Relaxed structures from a DFT study of the aqueous cleavage of the Si-O bond of SiF3-OSi(OH)F2 (a cluster model of SiO2) by H3PO4; 3 further explicit waters

They can include metastable forms and fragments. Learned potentials proposed many of the starting structures.

The reactants' complex (5 F, 10 H, 9 O, 1 P and 2 Si atoms, singlet), relaxed in B3LYP-D4 in a continuum of water:
27
pbc="F F F"
O 0.562 3.044 0.877
Si 1.029 2.009 1.987
F 1.533 2.836 3.249
F -0.169 1.114 2.557
O 2.238 1.02 1.569
Si 2.997 0.021 0.594
F 2.983 0.47 -0.921
F 4.524 -0.018 1.019
F 2.487 -1.47 0.709
O 0.215 -0.004 -0.219
P -0.493 0.716 -1.432
O -0.041 2.134 -1.468
O -2.035 0.504 -1.234
O -0.148 -0.019 -2.762
O -2.837 0.976 1.192
O -0.637 -2.453 0.158
O -0.581 -2.547 -2.635
H 0.329 2.747 -0.062
H -0.114 -0.934 -0.01
H -0.343 -1.028 -2.77
H -2.374 0.689 -0.292
H -2.056 0.942 1.771
H -3.435 0.293 1.534
H -0.035 -3.034 0.652
H -1.497 -2.531 0.602
H -1.44 -2.81 -3.003
H -0.665 -2.667 -1.662

The products' complex (5 F, 10 H, 9 O, 1 P and 2 Si atoms, singlet), relaxed in B3LYP-D4 in a continuum of water:
27
pbc="F F F"
O 1.469 -2.423 -0.828
Si 2.657 -1.691 -0.036
F 4.029 -2.146 -0.735
F 2.829 -2.261 1.448
O 2.58 -0.088 0.064
Si -0.708 0.163 2.167
F 0.112 0.152 3.632
F -2.14 0.046 2.927
F -0.007 -1.245 1.745
O -2.97 0.112 -1.343
P -1.824 -0.686 -0.598
O -0.665 -0.991 -1.487
O -2.419 -2.075 -0.124
O -1.557 0.213 0.605
O 1.024 1.058 -1.829
O -0.081 1.663 1.779
O -0.086 2.845 -0.448
H 0.627 -1.929 -1.035
H -3.232 -0.258 -2.205
H 0.371 0.31 -1.885
H -3.179 -2.028 0.484
H 1.337 1.244 -2.729
H -0.129 2.382 0.48
H 0.358 2.159 -1.096
H 0.504 2.064 2.442
H -0.998 3.003 -0.752
H 2.095 0.409 -0.644

An intermediate (5 F, 10 H, 9 O, 1 P and 2 Si atoms, singlet), relaxed in B3LYP-D4 in a continuum of water:
27
pbc="F F F"
O 1.226 -1.642 -1.566
Si -0.196 -1.337 -2.251
F -1.282 -2.288 -1.569
F -0.168 -1.819 -3.774
O -0.676 0.191 -2.255
Si -1.034 1.42 -1.206
F 0.099 2.481 -0.726
F -2.526 1.512 -0.548
F -1.495 2.427 -2.448
O -0.572 1.343 2.522
P 0.1 0.365 1.537
O 1.574 0.848 1.454
O 0.02 -1.049 2.158
O -0.566 0.337 0.166
O -3.081 1.571 2.265
O 1.162 -2.932 0.909
O 2.813 0.333 -0.774
H 1.852 -0.901 -1.327
H -1.605 1.443 2.465
H 2.085 0.646 0.602
H 0.475 -1.835 1.647
H -3.429 2.408 2.614
H -3.173 1.636 1.296
H 1.229 -2.612 -0.019
H 0.611 -3.73 0.87
H 3.746 0.078 -0.677
H 2.81 1.106 -1.363

An intermediate (5 F, 10 H, 9 O, 1 P and 2 Si atoms, singlet), relaxed in B3LYP-D4 in a continuum of water:
27
pbc="F F F"
O 0.507 -1.909 -1.054
Si -1.108 -1.712 -1.156
F -1.717 -2.541 0.068
F -1.628 -2.507 -2.446
O -1.614 -0.215 -1.26
Si -1.738 1.118 -0.165
F -1.618 2.46 0.863
F -3.112 0.559 0.584
F -2.541 2.035 -1.303
O -0.362 1.359 3.206
P 0.361 0.58 2.033
O 1.054 -0.594 2.642
O 1.413 1.574 1.394
O -0.654 0.211 0.95
O 1.648 -2.525 1.201
O -0.053 1.843 -0.932
O 1.609 0.223 -2.206
H 1.051 -1.192 -1.485
H -0.933 2.082 2.881
H 1.397 -1.717 1.848
H 1.107 1.948 0.536
H 1.252 -3.343 1.554
H 1.215 -2.335 0.302
H 0.522 1.254 -1.506
H -0.166 2.687 -1.401
H 1.585 0.2 -3.177
H 2.522 0.457 -1.972

An intermediate (5 F, 10 H, 9 O, 1 P and 2 Si atoms, singlet), relaxed in B3LYP-D4 in a continuum of water:
27
pbc="F F F"
O 1.861 0.974 1.635
Si 0.551 1.848 1.439
F 0.913 3.372 1.721
F -0.589 1.517 2.497
O -0.084 1.729 -0.078
Si -1.929 2.183 -0.697
F -1.879 3.19 0.556
F -3.397 2.698 -1.199
F -1.183 2.531 -2.075
O -2.372 0.629 -0.445
P -2 -0.904 -0.422
O -3.206 -1.746 -0.356
O -1.18 -1.202 -1.731
O -1.018 -0.988 0.795
O 1.111 0.163 -1.673
O 0.583 -3.051 0.972
O 2.43 -1.164 0.239
H 2.083 0.125 1.141
H -0.293 -0.747 -1.808
H 0.389 -3.779 0.358
H 0.462 1.169 -0.767
H 1.875 -1.937 0.503
H 1.583 0.5 -2.451
H -0.462 -1.825 0.874
H 0.647 -3.46 1.851
H 1.75 -0.367 -1.126
H 3.352 -1.461 0.247
